Relaxed surfaces of PbBa23P8B8O24 (P3m1)

Miller indices refer to the conventional cell with roughly a = 11.0 Å, c = 13.6 Å. A slab's termination, or an adsorbate's site, needn't be the most stable one. Unless it was free, the lattice is the bulk crystal's, which may come from another functional.

A (11-20) slab (16 B, 46 Ba, 48 O, 16 P and 2 Pb atoms), relaxed in r2SCAN with the first 88 atoms held:
128
Lattice="13.5975 0 0 0 19.0852 0 0 0 29.9308" pbc="T T F"
P 6.8 0.029 12.211
P 13.589 0.002 12.211
Ba 1.378 3.181 12.211
Ba 5.473 3.181 12.211
B 10.239 3.181 12.211
O 10.24 4.567 12.211
O 3.394 4.985 12.211
Ba 12.292 6.301 12.211
B 3.328 6.37 12.211
Ba 8.187 6.359 12.211
P 0.212 9.543 12.211
Pb 3.041 9.543 12.211
P 6.969 9.543 12.211
Ba 10.273 9.543 12.211
Ba 5.375 12.515 12.211
B 10.237 12.722 12.211
Ba 1.326 12.792 12.211
O 10.174 14.107 12.211
O 3.419 14.516 12.211
B 3.425 15.904 12.211
Ba 8.046 15.904 12.211
Ba 12.213 15.904 12.211
Ba 3.45 19.072 12.211
Ba 10.182 19.07 12.211
O 10.24 2.488 13.411
O 3.299 7.061 13.409
O 10.272 12.027 13.411
O 3.419 16.598 13.413
O 3.394 2.279 13.773
O 10.272 7.261 13.762
O 3.299 11.821 13.76
O 10.174 16.803 13.767
Ba 5.375 8.056 14.785
Ba 12.292 1.621 14.913
P 6.8 4.757 14.94
Ba 1.326 17.461 14.906
O 3.299 0.203 14.972
B 3.328 1.586 14.972
Ba 8.187 1.592 14.963
Ba 3.45 4.778 14.977
Ba 10.182 4.779 14.978
P 13.589 4.77 14.963
Ba 1.326 7.918 15.025
B 10.237 7.953 14.964
O 10.272 9.34 14.962
O 3.299 9.745 14.959
B 3.328 11.129 14.958
Ba 8.187 11.135 14.968
Ba 12.292 11.163 15.018
Ba 3.45 14.32 14.954
P 6.8 14.299 14.99
Ba 10.182 14.321 14.952
P 13.589 14.313 14.967
B 10.237 17.496 14.967
O 10.272 18.883 14.969
Ba 5.375 17.599 15.146
O 3.299 2.279 16.171
O 10.174 7.26 16.163
O 3.394 11.821 16.158
O 10.272 16.804 16.169
O 10.272 2.484 16.52
O 3.419 7.056 16.518
O 10.24 12.031 16.52
O 3.299 16.604 16.521
P 0.212 0 17.72
Pb 3.041 0 17.72
P 6.969 0 17.72
Ba 10.273 0 17.72
Ba 5.375 2.973 17.72
Ba 1.326 3.249 17.72
B 10.237 3.179 17.72
O 10.174 4.564 17.72
O 3.419 4.974 17.72
B 3.425 6.362 17.72
Ba 8.046 6.362 17.72
Ba 12.213 6.362 17.72
Ba 3.45 9.53 17.72
Ba 10.182 9.527 17.72
P 13.589 9.545 17.72
P 6.8 9.571 17.72
Ba 1.378 12.723 17.72
Ba 5.473 12.723 17.72
B 10.239 12.723 17.72
O 10.24 14.109 17.72
O 3.394 14.527 17.72
Ba 12.292 15.843 17.72
B 3.328 15.912 17.72
Ba 8.187 15.901 17.72
O 10.236 3.312 8.225
O 3.352 16.375 8.207
O 3.358 0.384 8.882
O 10.176 18.748 8.852
Ba 10.245 5.743 9.016
Ba 5.195 17.454 9.077
Ba 8.426 2.192 9.151
Ba 12.033 2.178 9.162
Ba 1.53 17.441 9.18
Ba 3.428 14.055 9.507
B 10.158 17.706 9.543
B 3.381 1.438 9.584
P 13.533 4.7 9.837
P 6.961 4.727 9.871
O 10.144 16.77 10.403
O 3.416 2.285 10.504
O 3.298 12.052 10.827
O 10.286 7.341 10.909
O 3.432 16.598 10.994
O 10.227 2.385 11.067
O 3.432 7.055 18.937
O 10.227 11.928 18.864
O 10.286 16.884 19.022
O 3.298 2.51 19.104
O 3.416 11.828 19.427
O 10.144 7.227 19.528
P 13.533 14.243 20.094
P 6.961 14.269 20.06
B 3.381 10.98 20.346
Ba 3.428 4.512 20.423
B 10.158 8.163 20.387
Ba 1.53 7.899 20.751
Ba 8.426 11.735 20.78
Ba 12.033 11.721 20.768
Ba 5.195 7.912 20.853
Ba 10.245 15.286 20.915
O 3.358 9.927 21.049
O 10.176 9.205 21.079
O 3.352 6.832 21.724
O 10.236 12.855 21.705

A (0001) slab (8 B, 23 Ba, 24 O, 8 P and 1 Pb atoms), relaxed in r2SCAN with the first 28 atoms held:
64
Lattice="11.0188 0 0 -5.5094 9.5426 0 0 0 27.4105" pbc="T T F"
P -2.753 4.772 11.315
P 2.753 4.772 11.315
P 0 9.54 11.315
P 0 0 11.536
Ba 2.814 1.625 12.65
Ba 8.205 1.625 12.65
Ba 5.509 6.293 12.65
Ba 0 6.362 12.702
Pb 0 0 14.365
O -1.199 2.481 14.623
O 1.199 2.481 14.623
O -3.96 7.264 14.623
O 3.96 7.264 14.623
O -2.761 9.34 14.623
O 2.761 9.34 14.623
O 4.307 2.487 14.743
O 6.711 2.487 14.743
B 0 3.173 14.652
B 5.509 3.181 14.749
O 0 4.558 14.718
O 5.509 4.569 14.743
O -1.562 7.264 14.718
O 1.562 7.264 14.718
B -2.762 7.956 14.652
B 2.762 7.956 14.652
Ba 5.509 0.013 14.774
Ba 2.766 4.765 14.774
Ba 8.253 4.765 14.774
Ba 0 0 7.639
Ba 5.509 0.005 7.647
Ba 2.759 4.769 7.647
Ba 8.26 4.769 7.647
O 3.936 2.273 7.997
O 7.083 2.273 7.997
O 0 4.984 7.995
O 5.509 4.998 7.997
B 0 6.362 8.002
O -1.193 7.051 7.995
O 1.193 7.051 7.995
O 2.738 0.207 8.089
O 8.28 0.207 8.089
B 2.745 1.585 8.069
B 8.274 1.585 8.069
O 1.548 2.268 8.089
O 9.47 2.268 8.089
B 5.509 6.373 8.069
O 4.319 7.068 8.089
O 6.699 7.068 8.089
Ba 5.509 3.181 9.757
Ba 0 3.252 9.812
Ba -2.693 7.917 9.812
Ba 2.693 7.917 9.812
Ba 2.466 1.424 16.598
Ba 8.553 1.424 16.598
Ba 5.509 6.695 16.598
Ba 0 6.362 16.691
P -2.69 4.809 18.294
P 2.69 4.809 18.294
P 0 9.467 18.294
P 0 0 18.645
Ba 5.509 3.181 18.958
Ba 0 3.248 19.484
Ba -2.697 7.919 19.484
Ba 2.697 7.919 19.484

A (01-11) slab (16 B, 46 Ba, 48 O, 16 P and 2 Pb atoms), relaxed in r2SCAN with the first 52 atoms held:
128
Lattice="11.0188 0 0 -5.5094 16.6118 0 0 0 31.4772" pbc="T T F"
B 0 6.458 13.132
B 5.509 6.383 13.195
Ba -2.935 9.027 13.399
Ba 2.935 9.027 13.399
O -1.202 6.851 13.704
O 1.202 6.851 13.704
P 5.509 11.186 13.7
P 2.757 2.733 13.802
P 8.262 2.733 13.802
O 4.311 6.757 13.777
O 6.708 6.757 13.777
P 0 11.064 13.821
O -4.309 15.317 13.836
O 4.309 15.317 13.836
O -1.2 15.293 13.858
O 1.2 15.293 13.858
Ba -2.752 13.097 14.304
Ba 2.752 13.097 14.304
B 0 15.69 14.425
B 5.509 15.688 14.425
Ba 2.696 5.634 15.612
Ba 8.323 5.634 15.612
O 5.509 16.431 15.595
O 0 16.487 15.559
Ba 0 8.298 15.711
Ba 5.509 2.551 15.8
Ba -2.768 16.561 15.766
Ba 2.768 16.561 15.766
Ba 0 2.521 15.895
Pb 5.509 7.971 15.956
O 2.761 8.299 15.974
O 8.258 8.299 15.974
Ba 5.509 11.589 17.049
B -2.762 9.117 17.09
B 2.762 9.117 17.09
Ba 0 11.789 17.163
P 5.509 5.655 17.582
O -1.562 9.569 17.619
O 1.562 9.569 17.619
O 3.958 1.449 17.746
O 7.061 1.449 17.746
P 0 5.476 17.71
O 3.96 9.491 17.674
O 7.059 9.491 17.674
P -2.73 13.78 17.691
P 2.73 13.78 17.691
O 1.557 1.368 17.802
O 9.462 1.368 17.802
Ba 0 15.835 18.206
B 2.756 1.818 18.333
B 8.263 1.818 18.333
Ba 5.509 15.722 18.289
O 2.85 2.849 8.082
O 8.169 2.849 8.082
Ba 5.509 2.472 8.183
Pb 0 2.452 8.328
Ba 0 14.078 8.406
Ba 5.509 14.269 8.359
B 2.776 3.624 9.178
B 8.242 3.624 9.178
Ba 0 6.247 9.406
Ba 5.509 6.4 9.503
O -3.971 12.907 9.726
O 3.971 12.907 9.726
O 1.527 3.986 9.758
O 9.492 3.986 9.758
O 3.955 4.1 9.805
O 7.063 4.1 9.805
O -1.54 12.746 9.816
O 1.54 12.746 9.816
P 0 0.285 9.974
P 2.801 8.354 10.144
P 8.218 8.354 10.144
P 0 16.586 10.095
Ba 5.509 10.482 10.252
Ba 0 10.364 10.42
B -2.755 13.102 10.381
B 2.755 13.102 10.381
O -2.768 13.716 11.631
O 2.768 13.716 11.631
Ba 0 2.985 11.836
Ba 5.509 2.985 11.787
Ba 2.748 5.546 11.815
Ba 8.271 5.546 11.815
Ba -2.722 16.49 11.849
Ba 2.722 16.49 11.849
Ba 5.509 13.853 11.921
O 5.509 5.643 12.021
O 0 5.677 11.978
Ba 0 13.785 11.957
O 2.76 2.628 19.467
O 8.259 2.628 19.467
Ba -2.765 11.071 19.505
Ba 2.765 11.071 19.505
Ba 5.509 2.777 19.62
Ba 0 8.433 19.627
Ba 0 2.685 19.671
Ba 2.686 5.308 19.698
Ba 8.333 5.308 19.698
Ba 5.509 8.414 19.687
O 5.509 11.167 19.837
O 0 11.175 19.852
B 0 11.818 21.083
B 5.509 11.806 21.072
Ba -2.743 14.407 21.178
Ba 2.743 14.407 21.178
P 5.509 16.503 21.429
P 0 16.581 21.37
P 2.737 8.2 21.453
P 8.282 8.2 21.453
O 4.295 4.17 21.728
O 6.724 4.17 21.728
O -1.218 12.115 21.688
O 1.218 12.115 21.688
O 4.291 12.098 21.679
O 6.728 12.098 21.679
O -1.215 4.155 21.753
O 1.215 4.155 21.753
Ba 2.772 1.855 21.981
Ba 8.247 1.855 21.981
B 0 4.508 22.385
B 5.509 4.519 22.363
Ba -2.752 10.736 23.073
Ba 2.752 10.736 23.073
Ba 2.757 5.696 23.348
Ba 8.262 5.696 23.348
O 5.509 5.184 23.548
O 0 5.183 23.563

A (11-22) slab (24 B, 69 Ba, 72 O, 24 P and 3 Pb atoms), relaxed in r2SCAN with the first 70 atoms held:
192
Lattice="17.5016 0 0 0 19.0852 0 0 0 28.4796" pbc="T T F"
O 10.669 2.488 11.998
O 1.899 7.056 11.986
O 10.694 12.027 12.019
O 1.588 2.279 12.18
O 1.653 11.821 12.25
O 10.393 16.803 12.233
Ba 4.176 2.973 12.283
O 10.473 7.261 12.291
Ba 4.252 12.723 12.345
Ba 12.957 15.904 12.308
Ba 13.019 6.301 12.358
O 0.833 0.203 13.112
B 0.856 1.586 13.129
O 0.825 9.745 13.122
B 0.847 11.129 13.14
P 14.026 0.002 13.174
Ba 0.953 4.778 13.203
Ba 9.637 4.779 13.18
B 9.689 7.953 13.203
O 9.717 9.34 13.224
P 5.283 9.571 13.18
Ba 0.939 14.32 13.22
Ba 9.653 14.321 13.16
B 9.687 17.496 13.206
O 9.713 18.883 13.229
P 5.415 0 13.287
P 14.198 9.543 13.313
Ba 15.103 3.181 14.047
Ba 6.251 6.362 13.965
Ba 15.063 12.792 14.015
O 0.152 2.279 14.103
O 8.884 7.26 14.095
O 0.07 11.821 14.053
Ba 6.36 15.901 14.054
O 8.957 16.804 14.162
O 17.351 7.061 14.326
Ba 2.555 17.599 14.283
O 8.736 2.484 14.434
O 8.711 12.031 14.414
O 17.446 16.598 14.398
Ba 11.317 1.621 14.457
Ba 11.251 11.163 14.539
Ba 2.328 8.056 14.564
Pb 16.396 9.543 15.095
B 7.954 3.179 15.345
O 7.904 4.564 15.304
P 3.533 4.757 15.34
P 12.293 4.77 15.313
O 16.67 4.985 15.317
B 16.619 6.37 15.275
Ba 7.911 9.527 15.31
B 7.955 12.723 15.346
O 7.956 14.109 15.346
P 3.564 14.299 15.301
P 12.291 14.313 15.316
O 16.689 14.516 15.332
B 16.694 15.904 15.336
Ba 7.981 0 15.367
Ba 16.714 19.072 15.352
Ba 13.366 17.461 16.109
Ba 4.624 1.592 16.196
O 15.842 7.061 16.188
Ba 13.292 7.918 16.201
Ba 4.628 11.135 16.192
O 7.225 2.484 16.299
O 7.2 12.031 16.279
O 15.932 16.598 16.266
O 15.686 2.279 16.53
O 6.924 7.26 16.514
O 15.621 11.821 16.461
Ba 6.772 1.056 7.298
Ba 15.45 8.665 7.305
Ba 6.73 10.382 7.309
O 5.007 2.727 7.755
O 13.621 16.377 7.822
O 13.783 6.981 7.921
O 5.076 12.099 7.876
Ba 15.984 16.855 8.295
B 4.41 1.911 8.717
O 4.795 0.591 8.784
B 13.222 7.743 8.934
B 4.471 11.325 8.859
Ba 12.957 14.162 8.914
B 13.162 17.114 8.904
O 4.825 9.992 8.988
Ba 13.321 4.713 9.075
Ba 4.582 4.871 9.082
O 13.594 9.072 9.08
Ba 4.604 14.341 9.069
P 17.354 9.862 9.197
P 8.645 9.241 9.252
O 13.867 18.226 9.315
P 8.471 18.791 9.317
P 0.058 0.193 9.35
O 3.543 2.499 9.628
O 3.576 11.931 9.729
O 12.112 16.607 9.66
Ba 0.974 3.215 9.846
O 12.344 7.136 9.82
Ba 0.975 12.707 9.845
Ba 9.681 6.336 9.904
Ba 9.486 15.955 9.888
O 3.336 16.532 9.947
O 12.322 2.439 10.23
O 3.573 7.067 10.257
O 12.349 11.998 10.287
Ba 14.7 1.324 10.415
Ba 5.575 17.858 10.444
Ba 5.946 8.119 10.525
Ba 14.738 10.998 10.506
P 15.652 14.425 10.731
Pb 2.273 18.968 10.664
Ba 2.615 9.505 10.814
Ba 11.351 9.547 10.845
Ba 11.321 19.073 10.817
B 2.592 15.887 10.904
O 11.443 4.533 10.982
O 2.661 4.987 11
O 11.377 14.076 10.972
O 2.641 14.494 10.976
B 11.478 3.139 11.074
P 15.695 4.653 11.073
P 6.964 4.836 11.107
B 2.713 6.376 11.087
B 11.472 12.693 11.1
P 6.897 14.384 11.166
Ba 16.86 7.844 11.775
O 1.802 16.592 11.808
Ba 8.089 1.631 11.883
Ba 8.094 11.198 11.864
Ba 16.744 17.466 12.006
Ba 0.742 3.149 16.69
Ba 9.474 6.399 16.677
Ba 0.695 12.488 16.663
Ba 9.496 15.909 16.733
O 6.983 16.828 16.668
P 1.887 19.012 17.307
O 14.843 0.206 17.432
B 14.828 1.601 17.397
P 10.639 9.63 17.381
O 14.842 9.755 17.43
B 14.833 11.142 17.386
P 10.793 0.037 17.469
B 6.159 7.945 17.455
O 6.213 9.337 17.522
P 2.019 9.506 17.451
B 6.134 17.508 17.529
O 6.19 18.901 17.599
Ba 6.242 4.815 17.72
Ba 15.007 14.285 17.741
Ba 15.002 4.749 17.758
Ba 6.213 14.359 17.768
Ba 2.844 15.78 17.917
Ba 11.681 3.315 18.044
Ba 2.963 6.238 18.004
Ba 11.667 12.86 17.998
O 13.98 2.304 18.202
O 5.343 7.272 18.337
O 14.042 11.827 18.284
O 5.235 16.831 18.326
Ba 16.73 8.08 18.413
Ba 7.935 11.106 18.641
O 13.891 16.725 18.639
Ba 7.887 1.622 18.702
O 13.999 7.209 18.735
Ba 16.517 17.581 18.693
O 5.278 2.375 18.799
O 5.294 11.913 18.77
P 0.272 5.184 19.245
P 8.989 4.471 19.306
P 8.996 13.966 19.316
P 0.214 14.68 19.267
Pb 12.782 19.046 19.261
Ba 13.018 9.579 19.433
Ba 4.196 19.062 19.434
O 4.058 4.335 19.535
O 12.81 5.247 19.508
Ba 4.337 9.513 19.491
O 4.019 13.85 19.47
O 12.795 14.742 19.503
B 12.957 16.113 19.465
B 13.132 6.588 19.626
B 4.39 12.525 19.632
B 4.372 2.994 19.655
O 12.15 16.916 20.25
O 3.723 2.219 20.607
O 12.524 7.352 20.614
O 3.808 11.766 20.637
Ba 2.114 3.986 21.2
Ba 10.936 5.578 21.231
Ba 2.128 13.48 21.17
Ba 10.879 15.113 21.229

A (10-12) slab (16 B, 46 Ba, 48 O, 16 P and 2 Pb atoms), relaxed in r2SCAN with the first 56 atoms held:
128
Lattice="11.0188 0 0 0 23.4336 0 0 0 27.927" pbc="T T F"
O 5.509 17.848 11.873
O 0 17.884 11.928
Ba 2.702 21.474 11.89
Ba 8.317 21.474 11.89
P 0 0.111 12.007
P 5.509 11.812 12.03
Ba 2.768 17.678 12.004
Ba 8.251 17.678 12.004
O 0 5.823 12.146
O 5.509 5.8 12.132
Ba 2.743 6.001 12.058
Ba 8.275 6.001 12.058
P 5.509 0.241 12.186
Ba 2.696 2.211 12.15
Ba 8.323 2.211 12.15
P 0 11.934 12.152
Ba 0 8.588 12.578
Ba 5.509 8.475 12.779
B 5.509 4.633 12.882
B 0 4.696 12.957
O 4.311 4.054 13.26
O 6.708 4.054 13.26
O 1.202 4.127 13.354
O 9.817 4.127 13.354
O 3.953 15.652 13.437
O 7.066 15.652 13.437
O 1.551 15.709 13.518
O 9.468 15.709 13.518
B 2.753 15.125 13.891
B 8.266 15.125 13.891
Ba 2.757 11.344 14.067
Ba 8.261 11.344 14.067
Pb 5.509 1.883 14.49
Ba 5.509 17.567 14.576
Ba 0 17.663 14.606
O 2.751 14.016 14.724
O 8.267 14.016 14.724
O 2.761 1.868 14.817
O 8.258 1.868 14.817
Ba 0 2.131 14.815
P 2.78 7.961 14.774
P 8.239 7.961 14.774
Ba 5.509 13.811 14.76
Ba 0 13.851 14.842
P 2.753 19.662 14.774
P 8.266 19.662 14.774
Ba 5.509 21.675 14.978
Ba 0 21.761 14.981
Ba 2.935 4.447 15.528
Ba 8.084 4.447 15.528
B 2.762 0.757 15.644
B 8.257 0.757 15.644
O 3.96 0.177 16.022
O 7.059 0.177 16.022
O 1.562 0.232 16.099
O 9.457 0.232 16.099
O 1.558 0.102 8.282
O 9.46 0.102 8.282
O 3.965 0.14 8.398
O 7.054 0.14 8.398
B 2.759 22.943 8.536
B 8.26 22.943 8.536
Ba 0 2.058 8.636
Ba 5.509 2.086 8.578
Ba 2.755 18.863 8.692
Ba 8.264 18.863 8.692
O 2.768 21.592 9.025
O 8.25 21.592 9.025
Ba 0 21.782 9.241
P 2.741 4.187 9.446
P 8.278 4.187 9.446
Ba 5.509 9.892 9.392
Ba 5.509 21.831 9.384
Ba 5.509 5.93 9.531
Ba 0 6.235 9.486
P 2.727 15.723 9.522
P 8.292 15.723 9.522
O 2.875 9.942 9.62
O 8.144 9.942 9.62
Ba 2.446 12.338 10.13
Ba 8.573 12.338 10.13
B 2.814 8.725 10.272
B 8.204 8.725 10.272
O 4.047 8.105 10.58
O 6.972 8.105 10.58
O 1.196 19.502 10.613
O 4.315 19.507 10.609
O 6.704 19.507 10.609
O 9.823 19.502 10.613
O 1.652 8.102 10.664
O 9.366 8.102 10.664
Ba 5.509 15.221 11.038
B 5.509 18.944 11.037
Ba 0 15.341 11.132
B 0 18.957 11.057
Ba 0 7.057 16.237
O 1.211 11.668 16.417
O 4.296 11.674 16.445
O 6.723 11.674 16.445
O 9.808 11.668 16.417
Ba 5.509 7.249 16.476
B 0 11.026 16.688
B 5.509 11.054 16.757
O 0 9.749 17.241
P 0 4.068 17.268
P 5.509 4.256 17.31
Ba 2.85 13.842 17.327
Ba 8.169 13.842 17.327
P 5.509 15.646 17.348
Ba 2.72 9.78 17.417
O 5.509 9.812 17.376
Ba 8.299 9.78 17.417
P 0 15.841 17.551
Ba 2.731 21.552 17.561
Ba 8.288 21.552 17.561
Ba 5.509 1.162 17.839
Ba 3.136 17.902 17.773
Ba 7.882 17.902 17.773
O 0 21.46 17.796
O 5.509 21.841 17.941
Ba 0 1.14 18.055
B 0 20.148 18.258
B 5.509 20.512 18.403
O 1.182 19.472 18.487
O 9.837 19.472 18.487
O 4.314 19.867 18.58
O 6.705 19.867 18.58
Pb 0 17.541 19.539

A (01-12) slab (16 B, 46 Ba, 48 O, 16 P and 2 Pb atoms), relaxed in r2SCAN with the first 48 atoms held:
128
Lattice="11.0188 0 0 0 23.4336 0 0 0 26.9002" pbc="T T F"
Ba 2.752 13.819 11.846
Ba 8.267 13.819 11.846
P 0 0.123 11.88
P 5.509 11.816 11.914
O 0 17.433 11.9
Ba 2.743 5.893 12.015
Ba 8.275 5.893 12.015
O 5.509 17.392 11.953
P 0 11.741 12.069
Ba 2.768 17.572 12.07
Ba 8.251 17.572 12.07
P 5.509 23.431 12.061
O 0 6.034 12.155
O 5.509 6.029 12.181
Ba 2.935 9.68 12.35
Ba 8.084 9.68 12.35
Ba 5.509 3.39 12.776
Ba 0 3.416 12.858
B 5.509 7.119 13.038
B 0 7.169 12.955
O 1.202 7.73 13.363
O 9.817 7.73 13.363
O 1.551 19.646 13.437
O 9.468 19.646 13.437
O 4.311 7.665 13.463
O 6.708 7.665 13.463
O 3.953 19.588 13.517
O 7.066 19.588 13.517
B 2.753 20.189 13.867
B 8.266 20.189 13.867
Ba 2.807 0.562 14.057
Ba 8.211 0.562 14.057
Ba 0 17.701 14.612
O 2.751 21.339 14.643
O 8.267 21.339 14.643
Ba 5.509 17.622 14.728
P 2.757 3.88 14.828
P 8.262 3.88 14.828
Ba 0 9.763 14.772
P 2.73 15.592 14.812
P 8.289 15.592 14.812
Ba 5.509 21.44 14.826
Ba 0 21.504 14.761
Ba 5.509 13.312 14.937
O 2.761 9.851 15.02
O 8.258 9.851 15.02
Ba 0 13.538 14.978
Pb 5.509 9.537 15.113
O 3.961 11.875 8.189
O 7.058 11.875 8.189
O 1.562 11.803 8.373
O 9.457 11.803 8.373
B 2.755 12.459 8.445
B 8.264 12.459 8.445
Ba 5.509 10.004 8.666
Ba 2.757 16.475 8.663
Ba 8.262 16.475 8.663
Ba 0 9.948 8.946
O 2.746 13.828 8.872
O 8.273 13.828 8.872
Ba 0 13.608 9.232
Ba 5.509 13.647 9.169
Ba 5.509 1.93 9.42
Ba 0 5.916 9.472
Ba 5.509 6.042 9.525
P 2.759 7.681 9.516
P 8.26 7.681 9.516
P 2.77 19.584 9.546
P 8.249 19.584 9.546
O 2.833 1.763 9.626
O 8.186 1.763 9.626
Pb 0 1.859 9.705
Ba 2.73 22.637 10.221
Ba 8.289 22.637 10.221
B 2.764 2.969 10.289
B 8.255 2.969 10.289
O 1.518 3.501 10.649
O 9.501 3.501 10.649
O 3.936 3.649 10.618
O 7.083 3.649 10.618
O 1.197 15.829 10.578
O 4.313 15.835 10.574
O 6.706 15.835 10.574
O 9.822 15.829 10.578
B 0 16.364 11.026
B 5.509 16.355 11.043
Ba 0 19.898 11.089
Ba 5.509 19.916 11.175
Ba 2.688 7.363 15.681
Ba 8.331 7.363 15.681
B 2.752 10.928 15.881
B 8.266 10.928 15.881
O 1.21 0.305 16.261
O 4.3 0.313 16.302
O 6.719 0.313 16.302
O 9.808 0.305 16.261
O 1.552 11.498 16.277
O 9.467 11.498 16.277
Ba 5.509 4.698 16.381
O 3.934 11.459 16.373
O 7.085 11.459 16.373
Ba 0 4.692 16.495
B 0 0.895 16.616
B 5.509 0.921 16.624
P 5.509 7.859 17.211
O 0 2.097 17.329
O 5.509 2.159 17.278
P 0 19.691 17.318
Ba 2.755 21.344 17.29
Ba 8.264 21.344 17.29
P 0 7.689 17.361
P 5.509 19.664 17.414
Ba 2.744 2.014 17.463
Ba 8.274 2.014 17.463
Ba 2.75 13.78 17.556
Ba 8.269 13.78 17.556
O 0 13.53 17.99
O 5.509 13.541 17.988
Ba 0 10.894 18.182
Ba 2.734 17.401 18.174
Ba 8.285 17.401 18.174
Ba 5.509 10.977 18.261
B 0 14.885 18.45
B 5.509 14.912 18.402
O 1.203 15.505 18.63
O 4.306 15.533 18.564
O 6.713 15.533 18.564
O 9.815 15.505 18.63
